Relaxed structures from a DFT study of interstitial H near the interface of Si3N4 on Si(001)

They can include metastable forms and reference structures, such as a clean host or a free molecule. Learned potentials proposed many of the starting structures, and made any amorphous part.

A periodic cell (H19N72Si163, charge -1), relaxed in r2SCAN:
254
Lattice="11.5491 0 0 0 11.5491 0 0.5542 0.4135 28.1478" pbc="T T T"
N 6.872 3.523 0.032
Si 6.577 8.939 0.046
N 11.412 5.028 0.081
N 6.58 10.627 0.141
H 0.111 5.995 0.256
N 4.044 3.939 0.459
N 4.168 0.217 0.58
Si 9.727 0.457 0.8
Si 9.934 4.555 0.969
Si 9.73 8.465 0.972
Si 2.485 3.464 1.137
Si 5.644 3.795 1.208
Si 2.557 11.52 1.239
Si 2.815 7.725 1.323
Si 5.656 11.406 1.418
Si 5.211 7.83 1.541
Si 9.972 2.371 2.216
Si 2.125 5.665 2.338
Si 9.773 6.386 2.37
Si 5.882 5.805 2.504
Si 9.633 10.204 2.481
Si 5.992 1.916 2.575
Si 2.163 9.637 2.574
Si 2.269 1.811 2.699
Si 5.713 9.67 2.932
Si 8.034 2.167 3.719
Si 0.184 6.056 3.697
Si 0.203 2.151 3.785
Si 7.871 6.051 3.763
Si 0.098 9.884 3.765
Si 3.963 5.772 3.884
Si 7.823 9.849 3.948
Si 4.144 1.933 4.053
Si 3.836 9.734 4.22
Si 0.176 4.111 5.108
Si 7.921 4.083 5.111
Si 0.16 7.927 5.138
Si 0.159 0.227 5.189
Si 7.884 0.275 5.216
Si 7.845 7.886 5.234
Si 4.039 3.929 5.299
Si 3.94 7.7 5.317
Si 3.996 0.124 5.489
Si 9.818 4.065 6.511
Si 9.798 7.862 6.545
Si 9.797 0.187 6.588
Si 2.054 4.034 6.562
Si 6.012 4.036 6.557
Si 2.011 7.849 6.611
Si 5.922 7.841 6.595
Si 2.003 0.206 6.685
Si 6.004 0.191 6.678
Si 9.796 2.155 7.908
Si 9.798 5.955 7.931
Si 9.786 9.777 7.932
Si 2.024 2.156 7.983
Si 5.964 2.151 7.975
Si 2.039 5.935 7.958
Si 5.955 5.936 7.957
Si 2.051 9.771 7.971
Si 5.959 9.761 7.967
Si 3.994 2.159 9.29
Si 7.896 2.156 9.312
Si 11.666 2.155 9.341
Si 11.693 5.938 9.333
Si 3.994 5.963 9.282
Si 7.874 5.956 9.309
Si 7.872 9.748 9.33
Si 4.005 9.782 9.298
Si 11.687 9.755 9.333
Si 4 0.19 10.592
Si 7.874 0.19 10.598
Si 11.687 0.178 10.614
Si 3.98 4.075 10.675
Si 7.864 4.072 10.71
Si 11.689 4.063 10.734
Si 7.856 7.832 10.731
Si 11.693 7.835 10.727
Si 3.997 7.857 10.691
Si 2.074 0.21 11.939
Si 5.934 0.232 11.919
Si 5.897 4.092 12.036
Si 9.777 11.68 11.968
Si 2.084 4.086 12.081
Si 9.776 4.072 12.092
Si 5.903 7.842 12.09
Si 9.774 7.784 12.107
Si 2.082 7.863 12.09
Si 2.115 2.101 13.332
Si 5.863 2.135 13.309
Si 9.771 2.063 13.278
Si 9.783 9.761 13.349
Si 2.062 9.874 13.328
Si 5.962 9.88 13.277
Si 5.862 5.928 13.542
Si 2.085 5.968 13.543
Si 9.761 5.915 13.598
Si 7.822 2.034 14.552
Si 11.706 2.034 14.588
Si 4.035 10.06 14.58
Si 7.854 9.732 14.673
Si 11.695 9.792 14.713
Si 3.989 2.224 14.76
Si 7.772 5.8 14.939
Si 11.734 5.933 14.972
Si 3.959 5.971 15.019
Si 4.101 8.232 15.947
Si 7.845 11.711 15.919
Si 11.636 11.739 16.022
Si 4.03 0.327 16.136
Si 11.689 3.802 16.093
Si 7.765 7.845 16.13
Si 7.772 3.705 16.15
Si 11.828 7.985 16.241
Si 3.971 3.918 16.438
H 9.594 9.784 17.131
Si 9.675 0.691 17.282
Si 9.767 3.171 17.27
Si 9.727 8.297 17.308
Si 2 0.263 17.388
Si 5.9 8.498 17.441
Si 2.354 8.694 17.391
Si 6.061 11.685 17.424
Si 1.815 3.359 17.696
Si 6.002 3.206 17.777
N 6.057 10.091 18.167
N 2.111 10.266 18.25
N 6.394 1.452 18.519
N 1.643 1.669 18.462
N 2.767 7.462 18.554
H 4.758 3.119 18.671
H 6.337 6.583 18.723
N 5.659 7.346 18.715
N 9.817 4.004 18.869
N 6.702 4.378 18.941
N 1.329 4.554 18.93
H 11.584 7.215 18.925
H 6.755 10.044 18.918
N 3.989 5.131 19.438
Si 4.182 6.843 19.405
N 11.143 9.893 19.44
Si 9.935 11.158 19.395
Si 1.36 7.359 19.556
Si 9.836 8.714 19.618
Si 8.236 4.081 19.67
Si 11.337 4.251 19.745
Si 1.258 10.164 19.788
Si 0.804 1.382 20.028
Si 5.339 4.223 20.095
N 8.764 10.077 20.137
N 10.689 0.877 20.209
Si 6.474 1.642 20.256
Si 2.462 4.912 20.259
H 10.066 1.664 20.358
N 7.866 2.619 20.621
N 0.524 2.932 20.646
N 1.652 8.759 20.568
N 5.171 2.663 20.773
N 1.752 6.356 20.831
N 1.615 11.552 20.801
H 4.037 10.232 20.885
N 9.325 7.76 20.997
N 8.417 5.053 21.1
H 6.131 8.592 21.114
N 4.181 7.189 21.183
N 10.976 5.066 21.269
H 6.519 5.748 21.496
Si 2.606 7.738 21.534
N 6.06 0.528 21.564
N 5.779 5.064 21.593
Si 8.369 9.206 21.605
Si 9.619 6.144 21.684
N 3.089 4.37 21.8
N 6.645 9.188 21.763
N 4.015 10.386 21.895
Si 11.272 3.484 22.036
Si 8.318 3.59 21.992
Si 4.936 1.765 22.194
Si 4.319 5.684 22.173
Si 2.679 11.471 22.224
Si 5.731 10.547 22.314
N 3.211 1.559 22.386
N 9.809 2.782 22.392
H 11.617 8.756 22.477
Si 2.534 3.095 22.823
H 11.043 11.567 22.805
N 11.332 7.976 23.058
N 2.436 8.077 23.125
N 0.847 3.025 23.208
N 8.986 9.535 23.242
N 9.318 6.412 23.426
N 8.008 3.802 23.713
Si 9.84 8.079 23.832
N 2.118 10.832 23.808
N 10.914 11.517 23.816
N 8.246 0.936 23.876
N 5.469 2.01 23.853
Si 9.123 2.411 23.904
N 4.249 5.932 23.892
Si 1.128 7.425 23.933
N 6.08 10.8 24.029
N 1.38 5.782 24.08
H 4.454 7.918 24.243
Si 9.251 11.073 24.186
Si 2.688 9.243 24.323
N 3.108 3.519 24.367
Si 6.613 0.861 24.462
H 0.618 5.264 24.507
Si 8.412 5.319 24.475
Si 2.853 5.196 24.722
N 4.318 8.811 24.709
Si 12.003 2.736 24.829
Si 0.823 11.534 24.772
N 7.064 6.293 24.889
Si 5.514 5.632 25.003
N 10.297 2.5 25.076
Si 4.486 2.788 25.074
N 1.426 8.424 25.336
Si 5.574 9.755 25.305
N 1.311 1.482 25.534
N 10.118 8.387 25.562
N 5.257 4.135 25.792
N 11.964 4.082 25.889
N 8.834 10.828 25.869
N 9.131 4.877 26.015
N 11.912 10.708 26.148
N 6.596 0.991 26.208
Si 10.327 3.716 26.246
N 3.941 1.728 26.326
N 7.001 8.83 26.294
Si 11.683 9.03 26.263
Si 6.784 7.064 26.442
Si 8.839 9.214 26.359
N 2.83 5.334 26.47
N 4.765 10.566 26.541
N 5.206 6.517 26.561
Si 2.32 1.716 26.939
Si 5.05 0.626 27.007
H 4.041 10.032 27.003
Si 8.021 11.927 27.043
Si 1.431 4.578 27.143
Si 4.455 5.062 27.06
H 10.296 3.257 27.634
Si 8.595 5.074 27.678
N 7.799 6.572 27.695
Si 12.012 11.073 27.824
N 9.048 1.329 27.906
N 2.065 3.184 27.933
H 2.989 8.323 28.04
N 11.618 9.246 28.033
N 2.05 11.884 27.997
H 7.765 2.968 28.127
H 8.396 7.301 28.076
N 8.857 8.986 28.069

A periodic cell (H19N72Si163, charge -1), relaxed in r2SCAN:
254
Lattice="11.5491 0 0 0 11.5491 0 0.5542 0.4135 28.1478" pbc="T T T"
N 6.867 3.54 0.029
Si 6.574 8.958 0.049
N 11.405 5.042 0.102
N 6.568 10.645 0.13
H 0.113 6.003 0.293
N 4.045 3.944 0.471
N 4.165 0.235 0.578
Si 9.72 0.464 0.811
Si 9.926 4.565 0.985
Si 9.728 8.474 0.974
Si 2.486 3.47 1.152
Si 5.648 3.803 1.218
Si 2.556 11.526 1.24
Si 2.823 7.721 1.319
Si 5.652 11.418 1.418
Si 5.218 7.832 1.541
Si 9.972 2.373 2.225
Si 2.13 5.665 2.346
Si 9.772 6.393 2.382
Si 5.891 5.808 2.512
Si 9.636 10.204 2.489
Si 5.998 1.919 2.579
Si 2.168 9.632 2.564
Si 2.271 1.809 2.705
Si 5.718 9.674 2.928
Si 8.04 2.156 3.728
Si 0.188 6.048 3.704
Si 0.205 2.142 3.792
Si 7.877 6.044 3.778
Si 0.108 9.871 3.761
Si 3.969 5.765 3.889
Si 7.826 9.836 3.951
Si 4.149 1.924 4.055
Si 3.838 9.72 4.214
Si 0.185 4.099 5.115
Si 7.931 4.069 5.121
Si 0.172 7.916 5.143
Si 0.173 0.207 5.186
Si 7.895 0.256 5.221
Si 7.854 7.878 5.246
Si 4.048 3.919 5.302
Si 3.949 7.69 5.32
Si 4.002 0.107 5.483
Si 9.83 4.042 6.52
Si 9.817 0.153 6.584
Si 2.065 4.014 6.568
Si 6.019 4.015 6.563
Si 2.023 7.83 6.618
Si 5.929 7.823 6.602
Si 9.813 7.844 6.553
Si 2.015 0.181 6.685
Si 6.007 0.162 6.67
Si 9.822 2.115 7.897
Si 9.812 5.934 7.937
Si 9.807 9.752 7.948
Si 2.041 2.127 7.983
Si 5.971 2.115 7.965
Si 2.055 5.914 7.965
Si 5.967 5.915 7.961
Si 5.967 9.741 7.972
Si 2.067 9.75 7.979
Si 4.01 2.12 9.292
Si 7.914 2.093 9.276
Si 11.687 2.119 9.342
Si 4.01 5.932 9.292
Si 7.887 5.928 9.312
Si 11.709 5.91 9.34
Si 4.018 9.749 9.312
Si 7.881 9.715 9.33
Si 11.713 9.726 9.353
Si 4.017 0.155 10.607
Si 7.893 11.699 10.601
Si 11.717 11.7 10.635
Si 4.011 4.032 10.672
Si 7.882 3.998 10.65
Si 11.716 4.027 10.732
Si 4.014 7.821 10.705
Si 7.853 7.807 10.74
Si 11.719 7.799 10.746
Si 5.955 0.176 11.931
Si 5.953 4.032 11.996
Si 9.77 4.006 12.04
Si 9.798 11.633 11.975
Si 2.103 11.723 11.974
Si 2.117 4.05 12.079
Si 2.111 7.795 12.116
Si 5.911 7.781 12.116
Si 9.779 7.764 12.095
Si 9.809 2.024 13.271
Si 5.896 2.095 13.296
Si 2.064 9.816 13.343
Si 5.957 9.83 13.303
Si 2.151 2.082 13.359
Si 9.811 9.726 13.376
Si 5.853 5.822 13.521
Si 9.729 5.852 13.505
Si 2.124 5.892 13.582
Si 7.855 1.992 14.536
Si 11.732 1.988 14.608
Si 4.02 10.003 14.61
Si 7.863 9.707 14.686
Si 4.047 2.173 14.782
Si 11.722 9.731 14.76
Si 7.781 5.818 14.889
Si 11.664 5.84 14.857
Si 3.994 5.853 15.128
Si 4.234 8.129 15.881
Si 7.848 11.69 15.932
Si 4.006 0.288 16.137
Si 7.867 3.73 16.073
Si 11.71 3.792 16.077
Si 11.787 7.804 16.15
Si 11.665 11.7 16.056
Si 7.782 7.834 16.155
Si 4.023 3.798 16.557
Si 2.425 7.106 16.837
H 9.694 9.741 17.118
Si 9.686 0.667 17.281
Si 9.8 3.152 17.28
Si 9.763 8.251 17.316
Si 2.006 0.393 17.448
Si 6.024 11.68 17.398
Si 5.916 8.495 17.459
Si 6.174 3.198 17.639
Si 1.812 3.411 17.729
H 2.581 9.772 18.052
N 6.058 10.104 18.183
N 6.293 1.529 18.473
N 1.616 1.772 18.511
N 2.836 7.366 18.535
N 2.204 10.601 18.503
H 6.422 6.63 18.781
N 5.705 7.351 18.758
N 9.81 4.016 18.874
N 6.651 4.324 18.947
N 1.325 4.616 18.948
H 11.664 7.342 18.89
H 6.788 10.067 18.905
Si 4.23 6.813 19.422
Si 9.944 11.18 19.404
N 4.03 5.09 19.465
Si 1.439 7.45 19.521
N 11.163 9.924 19.504
Si 9.856 8.735 19.625
Si 8.231 4.079 19.668
Si 11.331 4.308 19.759
Si 1.258 10.26 19.892
Si 0.777 1.446 20.076
N 8.764 10.098 20.124
N 10.661 0.937 20.191
Si 6.433 1.687 20.224
Si 5.38 4.293 20.198
H 10.028 1.723 20.295
Si 2.457 4.965 20.276
N 1.779 8.827 20.526
N 7.837 2.634 20.624
N 5.117 2.703 20.712
N 0.508 2.999 20.67
N 1.751 6.423 20.825
H 3.985 10.306 20.898
N 1.516 11.632 20.945
N 9.302 7.788 20.997
H 6.135 8.684 21.05
N 8.394 5.07 21.084
N 4.193 7.188 21.197
N 10.953 5.122 21.278
N 6.019 0.579 21.531
Si 2.626 7.775 21.54
H 6.529 5.783 21.616
Si 8.358 9.242 21.596
N 5.79 5.093 21.683
Si 9.591 6.18 21.681
N 6.63 9.243 21.745
N 3.075 4.426 21.827
N 3.989 10.448 21.912
Si 8.306 3.612 21.995
Si 11.254 3.542 22.055
Si 4.909 1.814 22.174
Si 4.299 5.719 22.219
Si 5.709 10.595 22.304
Si 2.657 11.532 22.28
N 3.197 1.621 22.4
N 9.797 2.816 22.39
H 11.601 8.814 22.506
Si 2.514 3.149 22.844
H 11.051 11.597 22.812
N 11.323 8.01 23.056
N 2.43 8.122 23.126
N 0.829 3.078 23.224
N 8.975 9.564 23.235
N 9.296 6.442 23.422
N 7.997 3.832 23.713
N 5.462 2.056 23.833
Si 9.828 8.109 23.83
N 10.906 11.543 23.82
N 8.238 0.967 23.867
Si 9.116 2.441 23.906
N 4.231 5.972 23.927
Si 1.122 7.464 23.933
N 2.121 10.873 23.851
N 6.069 10.841 24.017
N 1.369 5.822 24.104
H 4.451 7.943 24.248
Si 9.241 11.101 24.181
Si 2.688 9.278 24.338
N 3.091 3.559 24.388
Si 6.604 0.901 24.455
H 0.605 5.312 24.537
Si 8.401 5.348 24.481
N 4.32 8.839 24.709
Si 11.994 2.77 24.844
Si 2.835 5.233 24.756
Si 0.805 11.562 24.794
N 7.051 6.318 24.895
Si 5.504 5.657 25.028
N 10.288 2.533 25.076
Si 4.475 2.817 25.076
N 1.42 8.459 25.337
Si 5.576 9.787 25.297
N 1.296 1.511 25.545
N 10.11 8.413 25.558
N 5.249 4.157 25.803
N 11.955 4.109 25.909
N 8.819 10.852 25.859
N 9.123 4.905 26.016
N 6.59 1.025 26.201
N 11.884 10.735 26.162
N 3.934 1.747 26.32
Si 10.315 3.744 26.254
N 6.997 8.853 26.289
Si 11.674 9.053 26.269
Si 8.832 9.24 26.357
N 2.822 5.361 26.5
Si 6.78 7.09 26.453
N 4.763 10.595 26.531
N 5.204 6.535 26.583
Si 2.314 1.734 26.946
Si 8.013 0.4 27.039
Si 5.047 0.651 27.006
H 4.056 10.051 27.007
Si 4.45 5.08 27.081
Si 1.425 4.594 27.167
H 10.266 3.267 27.634
Si 8.591 5.094 27.686
N 7.801 6.595 27.699
Si 12.006 11.088 27.839
N 9.047 1.337 27.909
N 2.064 3.197 27.942
H 2.997 8.312 28.035
N 11.618 9.254 28.037
N 2.047 11.896 27.996
H 7.763 2.986 28.121
H 8.399 7.323 28.079
N 8.857 9.011 28.067

A periodic cell (H19N72Si163, net moment 1 μB), relaxed in r2SCAN:
254
Lattice="11.5491 0 0 0 11.5491 0 0.5542 0.4135 28.1478" pbc="T T T"
N 6.864 3.53 0.03
Si 6.567 8.949 0.044
N 11.406 5.027 0.091
N 6.564 10.637 0.125
H 0.111 5.992 0.268
N 4.041 3.933 0.466
N 4.162 0.221 0.575
Si 9.719 0.459 0.794
Si 9.928 4.56 0.983
Si 9.723 8.468 0.973
Si 2.483 3.46 1.145
Si 5.643 3.799 1.214
Si 2.554 11.518 1.239
Si 2.816 7.726 1.324
Si 5.652 11.415 1.413
Si 5.211 7.836 1.544
Si 9.971 2.371 2.214
Si 2.127 5.665 2.34
Si 9.773 6.394 2.376
Si 5.886 5.811 2.505
Si 9.633 10.209 2.479
Si 5.994 1.919 2.574
Si 2.166 9.637 2.574
Si 2.27 1.807 2.702
Si 5.718 9.679 2.928
Si 8.037 2.17 3.716
Si 0.188 6.063 3.697
Si 0.204 2.155 3.781
Si 7.873 6.057 3.766
Si 0.101 9.89 3.762
Si 3.967 5.778 3.883
Si 7.826 9.855 3.947
Si 4.148 1.936 4.051
Si 3.841 9.74 4.218
Si 0.184 4.115 5.102
Si 7.928 4.085 5.108
Si 0.168 7.934 5.136
Si 0.167 0.233 5.183
Si 7.891 0.281 5.214
Si 7.853 7.894 5.235
Si 4.046 3.933 5.295
Si 3.95 7.706 5.315
Si 4.005 0.13 5.487
Si 9.828 4.067 6.504
Si 9.809 7.87 6.544
Si 9.809 0.197 6.581
Si 2.063 4.039 6.555
Si 6.02 4.039 6.552
Si 5.931 7.848 6.593
Si 2.021 7.857 6.608
Si 2.012 0.214 6.679
Si 6.012 0.197 6.675
Si 9.81 2.161 7.904
Si 2.052 5.94 7.949
Si 5.967 5.94 7.949
Si 9.812 5.956 7.92
Si 9.805 9.792 7.925
Si 2.037 2.162 7.979
Si 5.976 2.156 7.972
Si 2.065 9.781 7.964
Si 5.971 9.77 7.963
Si 4.006 2.165 9.286
Si 7.91 2.161 9.305
Si 11.682 2.163 9.338
Si 11.707 5.941 9.322
Si 4.007 5.967 9.273
Si 7.889 5.956 9.295
Si 4.018 9.794 9.293
Si 7.891 9.765 9.317
Si 11.706 9.771 9.328
Si 4.014 0.2 10.593
Si 7.888 0.2 10.597
Si 11.712 0.191 10.618
Si 3.996 4.081 10.668
Si 7.881 4.075 10.702
Si 11.71 4.071 10.73
Si 7.89 7.842 10.697
Si 11.708 7.841 10.706
Si 4.013 7.863 10.676
Si 5.947 0.246 11.921
Si 2.099 0.227 11.954
Si 5.914 4.099 12.026
Si 5.943 7.871 12.04
Si 9.796 11.68 11.96
Si 2.106 4.096 12.08
Si 9.795 4.076 12.083
Si 9.795 7.789 12.089
Si 2.093 7.873 12.065
Si 9.802 2.066 13.264
Si 5.881 2.15 13.32
Si 9.794 9.759 13.339
Si 2.069 9.869 13.317
Si 5.98 9.881 13.263
Si 2.137 2.127 13.356
Si 2.106 5.981 13.533
Si 5.916 5.964 13.487
Si 9.801 5.922 13.583
Si 7.854 2.021 14.534
Si 4.046 10.051 14.548
Si 11.719 2.026 14.598
Si 7.864 9.739 14.665
Si 11.702 9.777 14.7
Si 4.018 2.168 14.785
Si 7.806 5.851 14.906
Si 4.028 6.13 14.908
Si 11.764 5.932 14.976
Si 7.86 11.713 15.921
Si 4.12 8.273 15.955
Si 11.623 11.717 16.011
Si 4.011 0.272 16.14
Si 7.876 3.747 16.074
Si 11.713 3.798 16.096
Si 7.774 7.865 16.134
Si 11.835 7.978 16.238
Si 3.987 3.325 16.887
H 9.606 9.781 17.14
Si 9.684 0.677 17.294
Si 9.799 3.155 17.291
Si 9.739 8.292 17.308
Si 2.352 8.666 17.393
Si 6.059 11.678 17.401
Si 1.955 11.767 17.401
Si 5.912 8.511 17.455
H 3.958 1.962 17.598
Si 6.253 3.169 17.691
Si 1.736 3.269 17.779
N 6.088 10.105 18.183
N 2.093 10.228 18.26
N 6.401 1.497 18.487
N 1.52 1.595 18.496
N 2.77 7.415 18.541
N 5.655 7.343 18.716
H 6.37 6.621 18.76
N 9.807 3.991 18.888
H 11.588 7.169 18.905
H 6.817 10.061 18.908
N 6.679 4.318 18.97
N 1.321 4.508 18.97
N 4.024 5.074 19.447
Si 4.182 6.808 19.397
Si 9.909 11.14 19.42
Si 1.36 7.316 19.543
N 11.12 9.879 19.454
Si 9.816 8.696 19.618
Si 8.244 4.056 19.706
Si 11.324 4.232 19.786
Si 1.237 10.133 19.798
Si 0.732 1.334 20.081
N 8.729 10.05 20.119
Si 6.458 1.655 20.241
Si 5.379 4.273 20.194
N 10.625 0.831 20.299
Si 2.477 4.877 20.273
H 10.005 1.609 20.502
N 1.64 8.717 20.55
N 7.843 2.612 20.654
N 5.124 2.67 20.69
N 0.481 2.898 20.676
N 1.757 6.321 20.823
N 1.579 11.515 20.823
H 4.014 10.24 20.873
N 9.302 7.746 20.995
N 8.404 5.042 21.115
H 6.123 8.63 21.068
N 4.169 7.157 21.178
N 10.962 5.058 21.292
N 6.012 0.538 21.523
Si 2.593 7.715 21.53
H 6.532 5.759 21.608
Si 8.349 9.197 21.607
N 5.788 5.075 21.672
Si 9.609 6.143 21.702
N 3.098 4.355 21.818
N 6.624 9.192 21.755
N 3.995 10.382 21.885
Si 8.304 3.586 22.027
Si 11.254 3.477 22.067
Si 4.894 1.774 22.155
Si 4.295 5.689 22.212
Si 2.657 11.457 22.232
Si 5.707 10.551 22.303
N 3.179 1.558 22.365
N 9.79 2.778 22.415
H 11.602 8.757 22.49
Si 2.514 3.089 22.843
H 11.031 11.565 22.805
N 11.316 7.963 23.051
N 2.422 8.069 23.117
N 0.831 3.024 23.23
N 8.974 9.53 23.235
N 9.302 6.409 23.435
N 7.992 3.8 23.738
N 5.449 2.022 23.815
Si 9.829 8.078 23.838
N 2.108 10.826 23.812
N 10.902 11.515 23.815
N 8.229 0.934 23.864
Si 9.108 2.405 23.93
N 4.228 5.937 23.916
Si 1.114 7.418 23.933
N 6.059 10.809 24.011
N 1.366 5.775 24.087
H 4.447 7.911 24.246
Si 9.238 11.072 24.181
Si 2.678 9.235 24.321
Si 6.593 0.869 24.445
N 3.093 3.517 24.378
H 0.604 5.261 24.52
Si 8.401 5.321 24.496
Si 2.834 5.192 24.744
N 4.311 8.811 24.698
Si 0.81 11.53 24.777
Si 11.988 2.73 24.852
N 7.051 6.296 24.894
Si 5.504 5.633 25.021
N 10.282 2.496 25.097
Si 4.478 2.787 25.07
N 1.414 8.419 25.329
Si 5.565 9.759 25.296
N 1.304 1.475 25.538
N 10.107 8.39 25.561
N 5.248 4.132 25.794
N 11.954 4.078 25.904
N 8.82 10.83 25.859
N 9.127 4.884 26.025
N 11.901 10.703 26.149
N 6.583 1 26.189
N 3.934 1.724 26.316
Si 10.316 3.719 26.265
N 6.99 8.834 26.288
Si 11.675 9.026 26.267
Si 8.829 9.219 26.359
N 2.82 5.332 26.485
Si 6.773 7.07 26.451
N 4.755 10.569 26.53
N 5.197 6.514 26.572
Si 2.316 1.711 26.942
Si 5.044 0.626 27.003
H 4.041 10.031 27.002
Si 8.01 11.934 27.031
Si 4.447 5.057 27.071
Si 1.423 4.572 27.16
H 10.279 3.262 27.651
Si 8.59 5.083 27.691
N 7.794 6.581 27.698
Si 12.007 11.07 27.826
N 9.041 1.33 27.897
N 2.063 3.177 27.938
H 2.988 8.326 28.041
N 11.613 9.241 28.034
N 2.046 11.878 27.997
H 7.756 2.975 28.121
H 8.387 7.312 28.082
N 8.849 8.998 28.069
